Relaxed structures from a DFT study of an adlayer of atomic F on Mo(111)

They can include metastable forms and reference structures, such as a clean host or a free molecule. Learned potentials proposed many of the starting structures, and made any amorphous part.

A slab (F10Mo84), relaxed in rev-vdW-DF2 with the first 42 atoms held:
94
Lattice="11.7814 0 0 -5.8907 10.203 0 0 0 25" pbc="T T F"
Mo 9.257 0.486 6
Mo 1.683 1.943 6
Mo 5.891 3.401 6
Mo -1.683 4.859 6
Mo 2.525 6.316 6
Mo 6.732 7.774 6
Mo -0.841 9.231 6
Mo 6.732 0.972 6.909
Mo -0.841 2.429 6.909
Mo 3.366 3.887 6.909
Mo 7.574 5.344 6.909
Mo 0 6.802 6.909
Mo 4.208 8.26 6.909
Mo -3.366 9.717 6.909
Mo 0 0 7.818
Mo 4.208 1.458 7.818
Mo 8.415 2.915 7.818
Mo 0.842 4.373 7.818
Mo 5.049 5.83 7.818
Mo -2.525 7.288 7.818
Mo 1.683 8.745 7.818
Mo 9.257 0.486 8.727
Mo 1.683 1.943 8.727
Mo 5.891 3.401 8.727
Mo -1.683 4.859 8.727
Mo 2.525 6.316 8.727
Mo 6.732 7.774 8.727
Mo -0.841 9.231 8.727
Mo 6.732 0.972 9.636
Mo -0.841 2.429 9.636
Mo 3.366 3.887 9.636
Mo 7.574 5.344 9.636
Mo 0 6.802 9.636
Mo 4.208 8.26 9.636
Mo -3.366 9.717 9.636
Mo 0 0 10.545
Mo 4.208 1.458 10.545
Mo 8.415 2.915 10.545
Mo 0.842 4.373 10.545
Mo 5.049 5.83 10.545
Mo -2.525 7.288 10.545
Mo 1.683 8.745 10.545
Mo 9.255 0.483 11.445
Mo 1.687 1.953 11.465
Mo 5.88 3.401 11.463
Mo -1.676 4.864 11.465
Mo 2.531 6.307 11.46
Mo 6.735 7.766 11.464
Mo -0.854 9.235 11.462
Mo 6.748 0.959 12.357
Mo -0.854 2.41 12.362
Mo 3.363 3.901 12.379
Mo 7.587 5.339 12.361
Mo 0.015 6.788 12.36
Mo 4.193 8.269 12.361
Mo -3.367 9.728 12.362
Mo 4.204 1.458 13.322
Mo 8.412 2.891 13.255
Mo 0.836 4.37 13.328
Mo 5.055 5.837 13.32
Mo -2.528 7.287 13.315
Mo 1.683 8.745 13.256
Mo 5.87 10.202 13.255
Mo 9.239 0.471 14.233
Mo 1.655 1.913 14.177
Mo 5.925 3.389 14.166
Mo -1.72 4.822 14.173
Mo 2.501 6.344 14.204
Mo 6.714 7.816 14.159
Mo -0.807 9.211 14.164
Mo 6.717 0.932 15.103
Mo -0.868 2.401 15.09
Mo 3.369 3.916 15.08
Mo 7.592 5.315 15.077
Mo -0.002 6.789 15.084
Mo 4.182 8.257 15.104
Mo -3.394 9.729 15.08
Mo 4.222 1.503 15.795
Mo 0.814 4.351 15.8
Mo 5.095 5.88 15.8
Mo -2.494 7.321 15.789
Mo 11.765 0.018 15.899
Mo 8.423 2.897 15.895
Mo 1.683 8.747 15.911
F 5.872 1.183 17.036
F -0.249 3.126 17.038
F 3.606 3.113 17.036
F 6.795 5.616 17.019
F -0.849 6.854 17.032
F 4.523 7.457 17.042
F -2.973 8.962 17.016
F 0.04 0.046 17.76
F 8.449 2.943 17.757
F 1.671 8.683 17.771

A slab (F10Mo84), relaxed in rev-vdW-DF2 with the first 42 atoms held:
94
Lattice="11.7814 0 0 -5.8907 10.203 0 0 0 25" pbc="T T F"
Mo 9.257 0.486 6
Mo 1.683 1.943 6
Mo 5.891 3.401 6
Mo -1.683 4.859 6
Mo 2.525 6.316 6
Mo 6.732 7.774 6
Mo -0.841 9.231 6
Mo 6.732 0.972 6.909
Mo -0.841 2.429 6.909
Mo 3.366 3.887 6.909
Mo 7.574 5.344 6.909
Mo 0 6.802 6.909
Mo 4.208 8.26 6.909
Mo -3.366 9.717 6.909
Mo 0 0 7.818
Mo 4.208 1.458 7.818
Mo 8.415 2.915 7.818
Mo 0.842 4.373 7.818
Mo 5.049 5.83 7.818
Mo -2.525 7.288 7.818
Mo 1.683 8.745 7.818
Mo 9.257 0.486 8.727
Mo 1.683 1.943 8.727
Mo 5.891 3.401 8.727
Mo -1.683 4.859 8.727
Mo 2.525 6.316 8.727
Mo 6.732 7.774 8.727
Mo -0.841 9.231 8.727
Mo 6.732 0.972 9.636
Mo -0.841 2.429 9.636
Mo 3.366 3.887 9.636
Mo 7.574 5.344 9.636
Mo 0 6.802 9.636
Mo 4.208 8.26 9.636
Mo -3.366 9.717 9.636
Mo 0 0 10.545
Mo 4.208 1.458 10.545
Mo 8.415 2.915 10.545
Mo 0.842 4.373 10.545
Mo 5.049 5.83 10.545
Mo -2.525 7.288 10.545
Mo 1.683 8.745 10.545
Mo 9.267 0.482 11.454
Mo 1.68 1.942 11.47
Mo 5.88 3.403 11.463
Mo -1.672 4.855 11.457
Mo 2.525 6.308 11.459
Mo 6.722 7.775 11.468
Mo -0.845 9.242 11.454
Mo 6.744 0.957 12.36
Mo -0.859 2.41 12.367
Mo 3.358 3.901 12.372
Mo 7.588 5.334 12.353
Mo -0.002 6.807 12.357
Mo 4.198 8.274 12.369
Mo -3.342 9.71 12.365
Mo 4.21 1.458 13.317
Mo 8.409 2.9 13.258
Mo 0.824 4.378 13.317
Mo 5.049 5.836 13.319
Mo -2.52 7.277 13.257
Mo 1.672 8.753 13.256
Mo 5.883 10.19 13.326
Mo 1.674 1.939 14.141
Mo 9.207 0.481 14.232
Mo 5.915 3.388 14.16
Mo -1.732 4.854 14.191
Mo 2.504 6.351 14.182
Mo 6.769 7.766 14.163
Mo -0.832 9.185 14.205
Mo 6.71 0.945 15.11
Mo -0.862 2.406 15.081
Mo 3.33 3.911 15.076
Mo 7.572 5.309 15.088
Mo 0.006 6.799 15.101
Mo 4.165 8.264 15.085
Mo -3.333 9.706 15.076
Mo 0.037 0.013 15.798
Mo 4.221 1.495 15.795
Mo 0.803 4.369 15.796
Mo 5.088 5.89 15.794
Mo 8.413 2.906 15.899
Mo -2.513 7.297 15.889
Mo 1.682 8.754 15.918
F 5.863 1.153 17.045
F -0.219 3.002 17.025
F 3.662 3.126 17.021
F 6.738 5.528 17.027
F 0.266 5.96 17.042
F 4.617 7.537 17.029
F -4.223 9.973 17.029
F -2.501 7.383 17.75
F 8.479 2.845 17.759
F 1.739 8.749 17.778

A slab (F10Mo84), relaxed in rev-vdW-DF2 with the first 42 atoms held:
94
Lattice="11.7814 0 0 -5.8907 10.203 0 0 0 25" pbc="T T F"
Mo 9.257 0.486 6
Mo 1.683 1.943 6
Mo 5.891 3.401 6
Mo -1.683 4.859 6
Mo 2.525 6.316 6
Mo 6.732 7.774 6
Mo -0.841 9.231 6
Mo 6.732 0.972 6.909
Mo -0.841 2.429 6.909
Mo 3.366 3.887 6.909
Mo 7.574 5.344 6.909
Mo 0 6.802 6.909
Mo 4.208 8.26 6.909
Mo -3.366 9.717 6.909
Mo 0 0 7.818
Mo 4.208 1.458 7.818
Mo 8.415 2.915 7.818
Mo 0.842 4.373 7.818
Mo 5.049 5.83 7.818
Mo -2.525 7.288 7.818
Mo 1.683 8.745 7.818
Mo 9.257 0.486 8.727
Mo 1.683 1.943 8.727
Mo 5.891 3.401 8.727
Mo -1.683 4.859 8.727
Mo 2.525 6.316 8.727
Mo 6.732 7.774 8.727
Mo -0.841 9.231 8.727
Mo 6.732 0.972 9.636
Mo -0.841 2.429 9.636
Mo 3.366 3.887 9.636
Mo 7.574 5.344 9.636
Mo 0 6.802 9.636
Mo 4.208 8.26 9.636
Mo -3.366 9.717 9.636
Mo 0 0 10.545
Mo 4.208 1.458 10.545
Mo 8.415 2.915 10.545
Mo 0.842 4.373 10.545
Mo 5.049 5.83 10.545
Mo -2.525 7.288 10.545
Mo 1.683 8.745 10.545
Mo 9.257 0.483 11.444
Mo 1.685 1.954 11.462
Mo 5.88 3.401 11.463
Mo -1.68 4.865 11.465
Mo 2.529 6.308 11.459
Mo 6.736 7.764 11.468
Mo -0.855 9.236 11.463
Mo 6.744 0.958 12.36
Mo -0.851 2.411 12.359
Mo 3.355 3.9 12.379
Mo 7.583 5.334 12.361
Mo -0.004 6.804 12.358
Mo 4.197 8.271 12.358
Mo -3.363 9.731 12.365
Mo 4.204 1.463 13.321
Mo 8.417 2.885 13.256
Mo 0.825 4.376 13.32
Mo 5.05 5.834 13.323
Mo -2.53 7.288 13.323
Mo 1.682 8.753 13.254
Mo 5.874 10.198 13.256
Mo 9.246 0.473 14.231
Mo 1.652 1.916 14.176
Mo 5.916 3.388 14.166
Mo -1.723 4.823 14.176
Mo 2.501 6.348 14.182
Mo 6.72 7.812 14.159
Mo -0.808 9.204 14.184
Mo 6.718 0.936 15.105
Mo -0.84 2.399 15.101
Mo 3.33 3.916 15.086
Mo 7.584 5.282 15.069
Mo 0.007 6.803 15.085
Mo 4.189 8.255 15.099
Mo -3.377 9.748 15.079
Mo 4.213 1.506 15.798
Mo 0.777 4.394 15.804
Mo 5.092 5.886 15.797
Mo -2.552 7.33 15.786
Mo -0.012 0.022 15.901
Mo 8.404 2.905 15.896
Mo 1.676 8.763 15.91
F 5.861 1.186 17.035
F -0.308 3.111 17.032
F 3.643 3.133 17.034
F 6.817 5.686 17.007
F 0.15 5.997 17.039
F 4.494 7.458 17.041
F -3.012 8.903 17.037
F 0.054 0.042 17.761
F 8.404 2.932 17.758
F 1.63 8.721 17.77

A slab (F10Mo84), relaxed in rev-vdW-DF2 with the first 42 atoms held:
94
Lattice="11.7814 0 0 -5.8907 10.203 0 0 0 25" pbc="T T F"
Mo 9.257 0.486 6
Mo 1.683 1.943 6
Mo 5.891 3.401 6
Mo -1.683 4.859 6
Mo 2.525 6.316 6
Mo 6.732 7.774 6
Mo -0.841 9.231 6
Mo 6.732 0.972 6.909
Mo -0.841 2.429 6.909
Mo 3.366 3.887 6.909
Mo 7.574 5.344 6.909
Mo 0 6.802 6.909
Mo 4.208 8.26 6.909
Mo -3.366 9.717 6.909
Mo 0 0 7.818
Mo 4.208 1.458 7.818
Mo 8.415 2.915 7.818
Mo 0.842 4.373 7.818
Mo 5.049 5.83 7.818
Mo -2.525 7.288 7.818
Mo 1.683 8.745 7.818
Mo 9.257 0.486 8.727
Mo 1.683 1.943 8.727
Mo 5.891 3.401 8.727
Mo -1.683 4.859 8.727
Mo 2.525 6.316 8.727
Mo 6.732 7.774 8.727
Mo -0.841 9.231 8.727
Mo 6.732 0.972 9.636
Mo -0.841 2.429 9.636
Mo 3.366 3.887 9.636
Mo 7.574 5.344 9.636
Mo 0 6.802 9.636
Mo 4.208 8.26 9.636
Mo -3.366 9.717 9.636
Mo 0 0 10.545
Mo 4.208 1.458 10.545
Mo 8.415 2.915 10.545
Mo 0.842 4.373 10.545
Mo 5.049 5.83 10.545
Mo -2.525 7.288 10.545
Mo 1.683 8.745 10.545
Mo 9.257 0.491 11.463
Mo 1.676 1.942 11.463
Mo 5.899 3.396 11.458
Mo -1.686 4.858 11.469
Mo 2.518 6.302 11.453
Mo 6.736 7.784 11.465
Mo -0.85 9.219 11.456
Mo 6.721 0.952 12.363
Mo -0.851 2.411 12.37
Mo 3.379 3.888 12.361
Mo 7.567 5.35 12.357
Mo 0.018 6.792 12.372
Mo 4.197 8.244 12.355
Mo -3.353 9.71 12.368
Mo 4.216 1.453 13.263
Mo 8.392 2.907 13.315
Mo 0.845 4.359 13.319
Mo 5.041 5.829 13.254
Mo -2.526 7.296 13.325
Mo 1.673 8.73 13.256
Mo 5.881 10.194 13.321
Mo -1.693 4.852 14.141
Mo 9.225 0.451 14.176
Mo 1.716 1.93 14.165
Mo 5.846 3.406 14.193
Mo 2.542 6.343 14.211
Mo 6.701 7.734 14.176
Mo -0.83 9.248 14.215
Mo 6.732 0.943 15.103
Mo -0.889 2.411 15.075
Mo 3.374 3.896 15.098
Mo 7.558 5.357 15.072
Mo 0.023 6.767 15.086
Mo 4.181 8.261 15.101
Mo -3.366 9.743 15.085
Mo 8.373 2.919 15.792
Mo 0.848 4.313 15.795
Mo -2.492 7.242 15.793
Mo 5.904 10.134 15.799
Mo 4.21 1.425 15.902
Mo 5.039 5.807 15.899
Mo 1.673 8.707 15.907
F 7.29 1.635 17.037
F -0.283 3.01 17.021
F 2.503 4.01 17.035
F 7.931 4.571 17.021
F -0.9 6.879 17.045
F 4.766 8.892 17.038
F -4.214 9.73 17.03
F 4.18 1.384 17.763
F 5.082 5.831 17.759
F 1.645 8.68 17.768

A slab (F14Mo84), relaxed in rev-vdW-DF2 with the first 42 atoms held:
98
Lattice="11.7814 0 0 -5.8907 10.203 0 0 0 25" pbc="T T F"
Mo 9.257 0.486 6
Mo 1.683 1.943 6
Mo 5.891 3.401 6
Mo -1.683 4.859 6
Mo 2.525 6.316 6
Mo 6.732 7.774 6
Mo -0.841 9.231 6
Mo 6.732 0.972 6.909
Mo -0.841 2.429 6.909
Mo 3.366 3.887 6.909
Mo 7.574 5.344 6.909
Mo 0 6.802 6.909
Mo 4.208 8.26 6.909
Mo -3.366 9.717 6.909
Mo 0 0 7.818
Mo 4.208 1.458 7.818
Mo 8.415 2.915 7.818
Mo 0.842 4.373 7.818
Mo 5.049 5.83 7.818
Mo -2.525 7.288 7.818
Mo 1.683 8.745 7.818
Mo 9.257 0.486 8.727
Mo 1.683 1.943 8.727
Mo 5.891 3.401 8.727
Mo -1.683 4.859 8.727
Mo 2.525 6.316 8.727
Mo 6.732 7.774 8.727
Mo -0.841 9.231 8.727
Mo 6.732 0.972 9.636
Mo -0.841 2.429 9.636
Mo 3.366 3.887 9.636
Mo 7.574 5.344 9.636
Mo 0 6.802 9.636
Mo 4.208 8.26 9.636
Mo -3.366 9.717 9.636
Mo 0 0 10.545
Mo 4.208 1.458 10.545
Mo 8.415 2.915 10.545
Mo 0.842 4.373 10.545
Mo 5.049 5.83 10.545
Mo -2.525 7.288 10.545
Mo 1.683 8.745 10.545
Mo 2.513 6.294 11.448
Mo 9.262 0.499 11.459
Mo 1.686 1.947 11.483
Mo 5.895 3.388 11.479
Mo -1.689 4.855 11.484
Mo 6.74 7.78 11.461
Mo -0.859 9.231 11.459
Mo 6.725 0.963 12.326
Mo 4.203 8.239 12.329
Mo -0.84 2.428 12.386
Mo 3.369 3.877 12.373
Mo 7.577 5.338 12.375
Mo 0.009 6.783 12.374
Mo -3.351 9.713 12.379
Mo 5.043 5.823 13.247
Mo 1.67 8.716 13.232
Mo -0.003 0.015 13.295
Mo 0.829 4.372 13.318
Mo -2.52 7.281 13.296
Mo 4.205 1.444 13.372
Mo 8.426 2.924 13.375
Mo 9.236 0.44 14.084
Mo 5.884 3.455 14.093
Mo 6.708 7.75 14.139
Mo -0.791 9.181 14.12
Mo 1.706 1.917 14.2
Mo -1.712 4.855 14.231
Mo 2.543 6.329 14.155
Mo 6.753 0.911 15.01
Mo 4.173 8.263 15.044
Mo -0.817 2.43 15.181
Mo 3.353 3.91 15.154
Mo 7.553 5.397 15.18
Mo 0.015 6.802 15.231
Mo -3.421 9.723 15.178
Mo 0.876 4.348 15.8
Mo -2.567 7.258 15.765
Mo 5.873 10.129 15.765
Mo 4.374 1.409 15.924
Mo 8.319 2.771 15.936
Mo 4.956 5.933 15.867
Mo 1.706 8.765 15.878
F 9.708 1.521 16.722
F 4.772 3.205 16.666
F -1.931 9.884 16.799
F 7.182 4.112 16.856
F 6.976 1.471 17.027
F 2.453 3.83 17.043
F 1.011 6.044 16.966
F 4.709 8.904 16.983
F -0.251 3.186 17.079
F 7.896 6.454 17.076
F -1.036 7.31 17.064
F -4.381 9.782 17.089
F 4.791 6.013 17.717
F 1.733 8.936 17.726

A slab (F14Mo84), relaxed in rev-vdW-DF2 with the first 42 atoms held:
98
Lattice="11.7814 0 0 -5.8907 10.203 0 0 0 25" pbc="T T F"
Mo 9.257 0.486 6
Mo 1.683 1.943 6
Mo 5.891 3.401 6
Mo -1.683 4.859 6
Mo 2.525 6.316 6
Mo 6.732 7.774 6
Mo -0.841 9.231 6
Mo 6.732 0.972 6.909
Mo -0.841 2.429 6.909
Mo 3.366 3.887 6.909
Mo 7.574 5.344 6.909
Mo 0 6.802 6.909
Mo 4.208 8.26 6.909
Mo -3.366 9.717 6.909
Mo 0 0 7.818
Mo 4.208 1.458 7.818
Mo 8.415 2.915 7.818
Mo 0.842 4.373 7.818
Mo 5.049 5.83 7.818
Mo -2.525 7.288 7.818
Mo 1.683 8.745 7.818
Mo 9.257 0.486 8.727
Mo 1.683 1.943 8.727
Mo 5.891 3.401 8.727
Mo -1.683 4.859 8.727
Mo 2.525 6.316 8.727
Mo 6.732 7.774 8.727
Mo -0.841 9.231 8.727
Mo 6.732 0.972 9.636
Mo -0.841 2.429 9.636
Mo 3.366 3.887 9.636
Mo 7.574 5.344 9.636
Mo 0 6.802 9.636
Mo 4.208 8.26 9.636
Mo -3.366 9.717 9.636
Mo 0 0 10.545
Mo 4.208 1.458 10.545
Mo 8.415 2.915 10.545
Mo 0.842 4.373 10.545
Mo 5.049 5.83 10.545
Mo -2.525 7.288 10.545
Mo 1.683 8.745 10.545
Mo 2.512 6.301 11.446
Mo -0.854 9.214 11.442
Mo 9.261 0.495 11.477
Mo 1.661 1.94 11.468
Mo 5.915 3.4 11.459
Mo -1.693 4.855 11.484
Mo 6.74 7.785 11.469
Mo 6.725 0.962 12.341
Mo 3.373 3.885 12.335
Mo 4.195 8.237 12.338
Mo -0.854 2.431 12.39
Mo 7.577 5.33 12.383
Mo -0.007 6.798 12.382
Mo -3.373 9.715 12.367
Mo 4.217 1.447 13.231
Mo 5.07 5.816 13.234
Mo 1.65 8.723 13.246
Mo 11.766 0.011 13.342
Mo 0.831 4.382 13.304
Mo -2.524 7.291 13.312
Mo 8.408 2.909 13.399
Mo 9.239 0.434 14.124
Mo 5.84 3.399 14.15
Mo 2.536 6.351 14.15
Mo 1.718 1.964 14.151
Mo -1.702 4.854 14.23
Mo 6.688 7.744 14.17
Mo -0.829 9.25 14.154
Mo 3.406 3.916 15.031
Mo 4.149 8.212 15.028
Mo 6.71 0.923 15.082
Mo -3.354 9.716 15.122
Mo -0.825 2.507 15.18
Mo 7.586 5.4 15.192
Mo -0.015 6.779 15.255
Mo 4.299 1.459 15.847
Mo 0.919 4.34 15.781
Mo -2.578 7.346 15.799
Mo 5.842 10.144 15.825
Mo 4.958 5.865 15.877
Mo 1.701 8.744 15.877
Mo 8.318 2.781 15.96
F 1.64 1.005 16.451
F 9.763 1.583 16.725
F 6.915 4.011 16.707
F 2.638 3.869 16.956
F 0.887 5.969 17.016
F -0.937 7.543 17.01
F -3.269 8.901 17.035
F 4.723 8.929 16.967
F 7.177 1.42 17.063
F -0.07 3.063 17.069
F 8.202 6.093 17.092
F 4.38 1.42 17.702
F 4.88 6.012 17.728
F 1.88 8.836 17.721

A slab (F14Mo84), relaxed in rev-vdW-DF2 with the first 42 atoms held:
98
Lattice="11.7814 0 0 -5.8907 10.203 0 0 0 25" pbc="T T F"
Mo 9.257 0.486 6
Mo 1.683 1.943 6
Mo 5.891 3.401 6
Mo -1.683 4.859 6
Mo 2.525 6.316 6
Mo 6.732 7.774 6
Mo -0.841 9.231 6
Mo 6.732 0.972 6.909
Mo -0.841 2.429 6.909
Mo 3.366 3.887 6.909
Mo 7.574 5.344 6.909
Mo 0 6.802 6.909
Mo 4.208 8.26 6.909
Mo -3.366 9.717 6.909
Mo 0 0 7.818
Mo 4.208 1.458 7.818
Mo 8.415 2.915 7.818
Mo 0.842 4.373 7.818
Mo 5.049 5.83 7.818
Mo -2.525 7.288 7.818
Mo 1.683 8.745 7.818
Mo 9.257 0.486 8.727
Mo 1.683 1.943 8.727
Mo 5.891 3.401 8.727
Mo -1.683 4.859 8.727
Mo 2.525 6.316 8.727
Mo 6.732 7.774 8.727
Mo -0.841 9.231 8.727
Mo 6.732 0.972 9.636
Mo -0.841 2.429 9.636
Mo 3.366 3.887 9.636
Mo 7.574 5.344 9.636
Mo 0 6.802 9.636
Mo 4.208 8.26 9.636
Mo -3.366 9.717 9.636
Mo 0 0 10.545
Mo 4.208 1.458 10.545
Mo 8.415 2.915 10.545
Mo 0.842 4.373 10.545
Mo 5.049 5.83 10.545
Mo -2.525 7.288 10.545
Mo 1.683 8.745 10.545
Mo 5.902 3.402 11.449
Mo -0.856 9.213 11.45
Mo 9.261 0.5 11.456
Mo 1.67 1.95 11.468
Mo -1.681 4.86 11.488
Mo 2.511 6.294 11.464
Mo 6.741 7.784 11.467
Mo 6.723 0.962 12.329
Mo 3.376 3.881 12.345
Mo 4.2 8.241 12.332
Mo -0.827 2.433 12.383
Mo 7.583 5.34 12.38
Mo 0.007 6.78 12.383
Mo -3.351 9.712 12.372
Mo 1.663 8.721 13.232
Mo -0.002 0.005 13.293
Mo 4.203 1.443 13.251
Mo 8.403 2.929 13.309
Mo 5.062 5.82 13.254
Mo -2.537 7.285 13.32
Mo 0.845 4.367 13.393
Mo 9.23 0.454 14.119
Mo 1.744 1.907 14.14
Mo 5.864 3.423 14.146
Mo 6.707 7.751 14.146
Mo -1.677 4.841 14.228
Mo 2.566 6.342 14.152
Mo -0.808 9.239 14.15
Mo 6.722 0.963 15.044
Mo 4.169 8.252 15.04
Mo 3.428 3.87 15.078
Mo -0.915 2.41 15.169
Mo 7.581 5.336 15.248
Mo -0.017 6.81 15.169
Mo -3.387 9.753 15.21
Mo 8.372 2.841 15.795
Mo -2.484 7.322 15.786
Mo 5.814 10.107 15.753
Mo 4.254 1.487 15.887
Mo 1.006 4.325 15.946
Mo 4.979 5.836 15.88
Mo 1.671 8.805 15.854
F 0.583 2.53 16.715
F 1.409 6.16 16.659
F -2.222 9.096 16.875
F 7.249 1.492 16.98
F 7.488 4.21 17.035
F 7.779 6.633 16.976
F 4.661 8.91 16.998
F 9.927 2.338 17.062
F 2.752 3.97 17.055
F -0.954 6.764 17.056
F -4.427 10.063 17.06
F 4.359 1.682 17.726
F 4.85 5.945 17.725
F 1.637 8.879 17.707

A slab (F14Mo84), relaxed in rev-vdW-DF2 with the first 42 atoms held:
98
Lattice="11.7814 0 0 -5.8907 10.203 0 0 0 25" pbc="T T F"
Mo 9.257 0.486 6
Mo 1.683 1.943 6
Mo 5.891 3.401 6
Mo -1.683 4.859 6
Mo 2.525 6.316 6
Mo 6.732 7.774 6
Mo -0.841 9.231 6
Mo 6.732 0.972 6.909
Mo -0.841 2.429 6.909
Mo 3.366 3.887 6.909
Mo 7.574 5.344 6.909
Mo 0 6.802 6.909
Mo 4.208 8.26 6.909
Mo -3.366 9.717 6.909
Mo 0 0 7.818
Mo 4.208 1.458 7.818
Mo 8.415 2.915 7.818
Mo 0.842 4.373 7.818
Mo 5.049 5.83 7.818
Mo -2.525 7.288 7.818
Mo 1.683 8.745 7.818
Mo 9.257 0.486 8.727
Mo 1.683 1.943 8.727
Mo 5.891 3.401 8.727
Mo -1.683 4.859 8.727
Mo 2.525 6.316 8.727
Mo 6.732 7.774 8.727
Mo -0.841 9.231 8.727
Mo 6.732 0.972 9.636
Mo -0.841 2.429 9.636
Mo 3.366 3.887 9.636
Mo 7.574 5.344 9.636
Mo 0 6.802 9.636
Mo 4.208 8.26 9.636
Mo -3.366 9.717 9.636
Mo 0 0 10.545
Mo 4.208 1.458 10.545
Mo 8.415 2.915 10.545
Mo 0.842 4.373 10.545
Mo 5.049 5.83 10.545
Mo -2.525 7.288 10.545
Mo 1.683 8.745 10.545
Mo 9.248 0.504 11.45
Mo -0.852 9.211 11.448
Mo 1.676 1.97 11.459
Mo 5.896 3.42 11.464
Mo -1.674 4.859 11.487
Mo 2.529 6.297 11.485
Mo 6.733 7.758 11.46
Mo 6.733 0.953 12.338
Mo 4.197 8.276 12.336
Mo -3.366 9.716 12.329
Mo -0.825 2.431 12.382
Mo 3.381 3.88 12.374
Mo 7.586 5.339 12.394
Mo 0.003 6.783 12.384
Mo -0.004 0.026 13.233
Mo 4.198 1.449 13.234
Mo 1.657 8.724 13.239
Mo 8.413 2.92 13.302
Mo 5.06 5.823 13.346
Mo -2.536 7.276 13.321
Mo 0.854 4.369 13.403
Mo 1.722 1.894 14.146
Mo 2.539 6.343 14.141
Mo 6.684 7.796 14.12
Mo 9.281 0.449 14.165
Mo 5.899 3.336 14.162
Mo -1.652 4.853 14.235
Mo -0.814 9.226 14.171
Mo 4.202 8.327 15.027
Mo -3.389 9.713 15.045
Mo 6.74 0.909 15.055
Mo 3.391 3.854 15.146
Mo -0.906 2.416 15.19
Mo 7.637 5.336 15.208
Mo -0.059 6.831 15.196
Mo 4.163 1.34 15.848
Mo 8.396 2.842 15.779
Mo 5.038 5.908 15.841
Mo -2.58 7.359 15.814
Mo 1.684 8.818 15.871
Mo 5.854 10.13 15.864
Mo 0.992 4.345 15.965
F 5.173 3.891 16.394
F 0.607 2.532 16.727
F 1.283 6.165 16.755
F 7.478 6.692 16.858
F 7.178 1.575 16.974
F 7.67 4.29 17.031
F 4.453 7.458 16.974
F -3.06 9.047 16.988
F 9.938 2.444 17.09
F 2.707 4.029 17.117
F -0.987 7.12 17.09
F 4.124 1.341 17.706
F 1.832 8.927 17.722
F 5.871 9.951 17.713

A slab (F17Mo84), relaxed in rev-vdW-DF2 with the first 42 atoms held:
101
Lattice="11.7814 0 0 -5.8907 10.203 0 0 0 25" pbc="T T F"
Mo 9.257 0.486 6
Mo 1.683 1.943 6
Mo 5.891 3.401 6
Mo -1.683 4.859 6
Mo 2.525 6.316 6
Mo 6.732 7.774 6
Mo -0.841 9.231 6
Mo 6.732 0.972 6.909
Mo -0.841 2.429 6.909
Mo 3.366 3.887 6.909
Mo 7.574 5.344 6.909
Mo 0 6.802 6.909
Mo 4.208 8.26 6.909
Mo -3.366 9.717 6.909
Mo 0 0 7.818
Mo 4.208 1.458 7.818
Mo 8.415 2.915 7.818
Mo 0.842 4.373 7.818
Mo 5.049 5.83 7.818
Mo -2.525 7.288 7.818
Mo 1.683 8.745 7.818
Mo 9.257 0.486 8.727
Mo 1.683 1.943 8.727
Mo 5.891 3.401 8.727
Mo -1.683 4.859 8.727
Mo 2.525 6.316 8.727
Mo 6.732 7.774 8.727
Mo -0.841 9.231 8.727
Mo 6.732 0.972 9.636
Mo -0.841 2.429 9.636
Mo 3.366 3.887 9.636
Mo 7.574 5.344 9.636
Mo 0 6.802 9.636
Mo 4.208 8.26 9.636
Mo -3.366 9.717 9.636
Mo 0 0 10.545
Mo 4.208 1.458 10.545
Mo 8.415 2.915 10.545
Mo 0.842 4.373 10.545
Mo 5.049 5.83 10.545
Mo -2.525 7.288 10.545
Mo 1.683 8.745 10.545
Mo 1.669 1.948 11.444
Mo -0.841 9.22 11.444
Mo 9.241 0.484 11.48
Mo 5.918 3.399 11.462
Mo -1.7 4.859 11.476
Mo 2.516 6.313 11.464
Mo 6.744 7.781 11.464
Mo 3.398 3.88 12.334
Mo 4.21 8.242 12.345
Mo 6.72 0.949 12.366
Mo -0.858 2.413 12.364
Mo 7.567 5.324 12.389
Mo -0.015 6.806 12.379
Mo -3.367 9.704 12.361
Mo 4.21 1.449 13.218
Mo 5.069 5.827 13.249
Mo 0.826 4.386 13.266
Mo -2.517 7.292 13.3
Mo 1.644 8.709 13.314
Mo 5.878 10.2 13.284
Mo 8.41 2.907 13.38
Mo 9.194 0.386 14.138
Mo 1.724 1.95 14.079
Mo 2.547 6.324 14.091
Mo 5.878 3.367 14.21
Mo -1.697 4.832 14.198
Mo 6.695 7.756 14.188
Mo -0.873 9.247 14.192
Mo 6.775 0.93 15.141
Mo -0.8 2.455 15.12
Mo 3.339 3.904 15.072
Mo 4.206 8.278 15.136
Mo 7.662 5.388 15.24
Mo -3.433 9.764 15.226
Mo 0.002 6.703 15.277
Mo 11.753 0.011 15.747
Mo 4.14 1.495 15.785
Mo 0.906 4.307 15.758
Mo 5.153 5.94 15.846
Mo -2.54 7.332 15.768
Mo 8.414 2.75 15.932
Mo 1.636 8.614 16.081
F 5.042 3.751 16.342
F -0.141 9.697 16.301
F 3.081 7.283 16.639
F 9.808 1.497 16.702
F 1.516 0.67 16.897
F 7.348 4.08 16.899
F -0.13 3.077 17.031
F 2.562 3.928 16.984
F 0.846 5.882 17.036
F -0.946 7.382 17.023
F -2.99 8.906 17.032
F 4.833 9.039 17.029
F 7.186 1.511 17.082
F -3.621 6.278 17.109
F 4.156 1.377 17.643
F 5.393 6.26 17.663
F 1.699 8.974 17.907
